Relaxed surfaces of Ca4Sb2Te (I-42d)

Miller indices refer to the conventional cell with roughly a = 9.5 Å, c = 9.5 Å. A slab's termination, or an adsorbate's site, needn't be the most stable one. Unless it was free, the lattice is the bulk crystal's, which may come from another functional.

A (100) slab (24 Ca, 12 Sb and 6 Te atoms), relaxed in r2SCAN+rVV10 with the first 16 atoms held:
42
Lattice="9.4394 0 0 0 9.4342 0 0 0 29.1791" pbc="T T F"
Ca 1.648 4.175 12.23
Ca 3.072 7.618 12.23
Sb 2.36 1.179 12.76
Ca 8.729 0.543 13.168
Ca 5.43 1.816 13.168
Sb 8.199 3.538 13.88
Sb 5.96 8.255 13.88
Ca 5.43 5.26 14.591
Ca 8.729 6.533 14.591
Sb 2.36 5.896 14.999
Ca 1.648 2.901 15.529
Ca 3.072 8.892 15.529
Te 0 0 16.239
Te 4.72 2.359 16.239
Ca 7.791 2.901 16.949
Ca 6.368 8.892 16.949
Ca 8.261 2.972 7.738
Sb 7.163 5.733 8.074
Ca 4.198 5.368 8.569
Ca 0.651 6.374 8.66
Sb 1.636 3.446 8.905
Sb 3.251 8.216 9.071
Ca 4.098 1.68 9.867
Ca 0.834 0.563 10.016
Sb 7.217 1.307 10.19
Ca 6.357 7.793 10.42
Ca 7.646 4.313 10.927
Te 4.662 4.699 11.59
Te 9.371 7.082 11.582
Sb 7.079 5.896 17.408
Ca 4.083 5.26 17.847
Ca 0.636 6.532 17.847
Sb 1.388 3.542 18.791
Sb 3.332 8.249 18.792
Ca 0.546 0.434 19.389
Ca 4.175 1.923 19.388
Sb 7.08 1.179 19.588
Ca 7.967 4.191 20.194
Ca 6.193 7.602 20.194
Ca 2.361 5.896 20.861
Te 5.051 4.696 21.023
Te 9.11 7.097 21.021

A (100) slab (24 Ca, 12 Sb and 6 Te atoms), relaxed in r2SCAN+rVV10:
42
Lattice="9.4394 0 0 0 9.4342 0 0 0 29.1791" pbc="T T F"
Te 9.149 9.312 7.485
Ca 8.323 2.742 8.27
Ca 6.321 8.551 8.303
Sb 7.004 5.557 8.778
Ca 0.478 6.595 9.041
Ca 4.047 5.337 9.393
Sb 3.434 8.266 9.746
Sb 1.46 3.599 9.759
Ca 0.713 0.518 10.432
Ca 3.963 1.756 10.686
Sb 7.029 1.141 10.912
Ca 7.757 4.114 11.508
Ca 6.385 7.541 11.583
Te 9.435 7.06 12.216
Te 4.722 4.705 12.346
Ca 1.634 4.183 12.928
Ca 3.052 7.63 12.904
Sb 2.348 1.175 13.454
Ca 8.742 0.532 13.847
Ca 5.445 1.81 13.86
Sb 8.215 3.538 14.59
Sb 5.96 8.255 14.59
Ca 5.445 5.265 15.319
Ca 8.742 6.544 15.332
Sb 2.348 5.901 15.725
Ca 1.634 2.893 16.251
Ca 3.052 8.88 16.275
Te 4.722 2.371 16.833
Te 9.435 0.016 16.963
Ca 6.385 8.969 17.596
Ca 7.757 2.962 17.671
Sb 7.029 5.935 18.267
Ca 3.963 5.319 18.493
Ca 0.713 6.557 18.747
Sb 1.46 3.477 19.42
Sb 3.434 8.244 19.433
Ca 4.047 1.739 19.786
Ca 0.478 0.481 20.138
Sb 7.004 1.519 20.401
Ca 8.323 4.334 20.909
Ca 6.321 7.958 20.876
Te 9.149 7.198 21.694

A (100) slab (24 Ca, 12 Sb and 6 Te atoms), relaxed in r2SCAN+rVV10 with the first 17 atoms held:
42
Lattice="9.4394 0 0 0 9.4342 0 0 0 28.7716" pbc="T T F"
Sb 2.36 1.179 11.822
Ca 8.729 0.543 12.23
Ca 5.43 1.816 12.23
Sb 8.199 3.538 12.942
Sb 5.96 8.255 12.942
Ca 5.43 5.26 13.654
Ca 8.729 6.533 13.654
Sb 2.36 5.896 14.061
Ca 1.648 2.901 14.591
Ca 3.072 8.892 14.591
Te 0 0 15.301
Te 4.72 2.359 15.301
Ca 7.791 2.901 16.011
Ca 6.368 8.892 16.011
Sb 7.08 5.896 16.542
Ca 4.01 5.26 16.949
Ca 0.71 6.533 16.949
Ca 4.007 5.328 7.72
Ca 0.713 6.464 7.72
Sb 1.485 3.585 8.092
Sb 3.235 8.208 8.092
Ca 0.689 0.681 8.974
Ca 4.031 1.677 8.974
Sb 7.08 1.179 9.306
Ca 7.883 4.009 9.895
Ca 6.276 7.784 9.895
Te 4.872 4.782 10.533
Te 9.287 7.011 10.533
Ca 1.71 4.183 11.304
Ca 3.01 7.609 11.304
Sb 1.267 3.522 17.58
Sb 3.453 8.271 17.58
Ca 0.642 0.604 18.599
Sb 7.08 1.179 18.642
Ca 4.077 1.754 18.599
Ca 7.698 4.14 19.261
Ca 6.461 7.653 19.261
Te 4.78 5.142 20.204
Te 9.379 6.65 20.204
Ca 1.905 4.053 20.545
Ca 2.815 7.74 20.545
Sb 2.36 1.179 21.177

A (112) slab (24 Ca, 12 Sb and 6 Te atoms), relaxed in r2SCAN+rVV10 with the first 18 atoms held:
42
Lattice="8.1732 0 0 0 13.3493 0 0 0 26.27" pbc="T T F"
Ca 7.129 4 11.056
Ca 3.042 6.011 11.056
Ca 1.596 1.667 11.362
Ca 5.682 8.345 11.362
Te 4.093 3.337 12.462
Te 0.006 6.675 12.462
Ca 5.77 0.663 12.983
Ca 1.683 9.349 12.983
Sb 6.852 10.804 12.969
Sb 2.766 12.558 12.969
Sb 8.145 2.546 13.882
Sb 4.058 7.466 13.882
Ca 1.877 5.005 14.449
Ca 5.963 5.007 14.449
Ca 4.406 10.675 14.908
Ca 0.32 12.686 14.908
Ca 2.96 1.67 15.214
Ca 7.047 8.342 15.214
Ca 0.303 1.845 7.911
Ca 4.39 8.167 7.911
Te 2.618 0.114 8.615
Te 6.705 9.898 8.615
Ca 4.236 2.825 9.104
Sb 1.447 4.27 9.141
Sb 5.534 5.742 9.141
Ca 0.15 7.187 9.104
Sb 6.664 0.9 10.061
Sb 2.578 9.112 10.061
Ca 0.486 11.641 10.282
Ca 4.573 11.72 10.282
Te 1.287 10.065 16.379
Te 5.374 13.296 16.379
Ca 7.025 2.549 16.775
Ca 2.938 7.463 16.775
Sb 4.282 4.274 16.959
Sb 0.196 5.738 16.959
Sb 1.114 0.692 17.984
Sb 5.201 9.32 17.984
Ca 7.302 11.561 18.064
Ca 3.215 11.8 18.064
Ca 1.861 3.628 18.466
Ca 5.948 6.384 18.466

A (211) slab (24 Ca, 12 Sb and 6 Te atoms), relaxed in r2SCAN+rVV10 with the first 16 atoms held:
42
Lattice="8.1732 0 0 -0.006 13.3456 0 0 0 26.521" pbc="T T F"
Ca 1.133 8.226 11.305
Ca 5.132 10.132 11.363
Ca 6.496 5.79 11.548
Ca 2.409 12.461 11.549
Sb 8.136 10.847 12.63
Sb 4.121 7.51 12.729
Sb 5.485 3.297 13.137
Te 1.364 1.672 13.161
Ca 2.497 4.888 13.229
Ca 6.502 0.122 13.291
Te 0 6.676 14.125
Sb 4.049 11.724 14.149
Ca 2.216 9.23 14.575
Ca 6.303 9.232 14.577
Ca 3.861 1.554 15.158
Ca 7.86 3.46 15.217
Ca 2.54 3.466 7.817
Ca 7.582 6 8.043
Ca 3.726 12.381 8.045
Sb 5.34 4.208 8.696
Sb 1.499 0.827 8.79
Sb 2.702 9.905 9.226
Te 6.736 8.514 9.25
Ca 8.127 11.388 9.424
Ca 3.895 7.012 9.478
Sb 1.358 5.109 10.158
Te 5.604 13.23 10.225
Ca 7.619 2.486 10.464
Ca 3.678 2.432 10.818
Ca 5.154 5.829 15.53
Ca 1.083 12.392 15.821
Sb 2.718 4.144 16.419
Sb 6.864 0.89 16.551
Te 3.986 8.445 16.992
Ca 1.235 6.761 17.087
Sb 8.108 9.789 17.11
Ca 5.246 11.636 17.077
Sb 7.037 4.99 18.148
Te 2.99 0.252 18.153
Ca 0.843 2.459 18.239
Ca 4.959 2.742 18.178
Ca 6.355 7.913 18.655

A (001) slab (48 Ca, 24 Sb and 12 Te atoms), relaxed in r2SCAN+rVV10 with the first 30 atoms held:
84
Lattice="9.4394 0 0 0 18.8787 0 0 0 29.1712" pbc="T T F"
Te 4.72 4.72 12.227
Te 4.72 14.159 12.227
Ca 5.43 1.648 12.77
Ca 4.01 7.791 12.77
Ca 5.43 11.087 12.77
Ca 4.01 17.231 12.77
Sb 2.36 1.24 13.406
Sb 7.08 8.199 13.406
Sb 2.36 10.68 13.406
Sb 7.08 17.638 13.406
Ca 8.729 1.648 14.043
Ca 0.71 7.791 14.043
Ca 8.729 11.087 14.043
Ca 0.71 17.231 14.043
Te 0 4.72 14.586
Te 0 14.159 14.586
Ca 3.072 4.01 15.128
Ca 6.368 5.43 15.128
Ca 3.072 13.449 15.128
Ca 6.368 14.869 15.128
Sb 5.96 2.36 15.765
Sb 3.479 7.08 15.765
Sb 5.96 11.799 15.765
Sb 3.479 16.519 15.765
Ca 3.072 0.71 16.402
Ca 6.368 8.729 16.402
Ca 3.072 10.149 16.402
Ca 6.368 18.169 16.402
Te 0 0 16.944
Te 0 9.439 16.944
Te 9.429 0.003 7.61
Ca 8.98 2.893 8.182
Ca 0.461 15.988 8.186
Ca 0.58 6.194 8.277
Ca 8.858 12.689 8.28
Sb 2.475 3.796 8.541
Sb 7.074 5.697 8.534
Sb 2.362 13.181 8.552
Sb 6.972 15.089 8.564
Ca 5.386 3.034 9.382
Ca 4.138 6.366 9.415
Ca 5.302 12.517 9.428
Ca 4.056 15.839 9.4
Te 4.722 0.008 9.938
Te 4.715 9.433 9.899
Ca 1.72 0.663 10.203
Ca 7.722 18.205 10.221
Ca 7.65 8.626 10.401
Ca 1.781 10.259 10.411
Sb 1.205 7.209 11.005
Sb 8.228 11.652 10.996
Sb 8.214 2.348 11.089
Sb 1.232 16.546 11.083
Ca 1.665 3.994 11.617
Ca 7.771 5.374 11.648
Ca 1.662 13.515 11.684
Ca 7.784 14.876 11.654
Ca 8.799 3.035 17.502
Ca 0.638 6.396 17.504
Ca 8.727 12.521 17.553
Ca 0.718 15.807 17.554
Sb 2.39 12.913 18.069
Sb 7.056 15.395 18.071
Sb 2.485 3.524 18.175
Sb 6.952 5.925 18.172
Ca 5.518 2.916 18.747
Ca 3.917 6.522 18.754
Ca 5.399 12.464 18.967
Ca 4.049 15.858 18.955
Te 4.679 0.02 19.267
Te 4.761 9.42 19.256
Ca 1.612 0.522 19.762
Ca 7.827 8.916 19.766
Ca 1.724 10.141 19.781
Ca 7.719 18.179 19.773
Sb 8.408 2.356 20.618
Sb 1.03 7.086 20.617
Sb 8.608 11.724 20.656
Sb 0.831 16.594 20.66
Ca 1.546 4.115 20.91
Ca 7.89 5.323 20.905
Ca 1.774 13.708 20.989
Ca 7.668 14.615 20.994
Te 4.72 14.16 21.54
